Relaxed crystal structures

Ba3Fe2TiO8 (Ama2), relaxed in r2SCAN+U:
{"group": "Ama2", "cell": {"a": 14.115, "b": 9.911, "c": 5.751}, "sites": [["Ba", "4b", 0.25, -0.0003, 0], ["Ba", "8c", 0.086, 0.1625, 0.4819], ["Fe", "8c", 0.1491, 0.3349, 0.0136], ["Ti", "4a", 0, 0, 0.9953], ["O", "4b", 0.25, 0.2503, 0.2093], ["O", "4b", 0.25, 0.467, 0.9532], ["O", "8c", 0.0772, 0.4093, 0.7295], ["O", "8c", 0.0769, 0.4154, 0.2458], ["O", "8c", 0.0883, 0.1579, 0.9736]]}

MnCrTi(PO4)3 (R3c), relaxed in r2SCAN+U:
{"group": "R3c", "cell": {"a": 8.532, "c": 20.923}, "sites": [["Mn", "6a", 0, 0, 0.0009], ["Cr", "6a", 0, 0, 0.1414], ["Ti", "6a", 0, 0, 0.3543], ["P", "18b", 0.0002, 0.2917, 0.248], ["O", "18b", 0.0002, 0.1943, 0.1883], ["O", "18b", 0.0238, 0.1857, 0.9207], ["O", "18b", 0.1444, 0.4774, 0.9755], ["O", "18b", 0.1666, 0.4828, 0.2449]]}
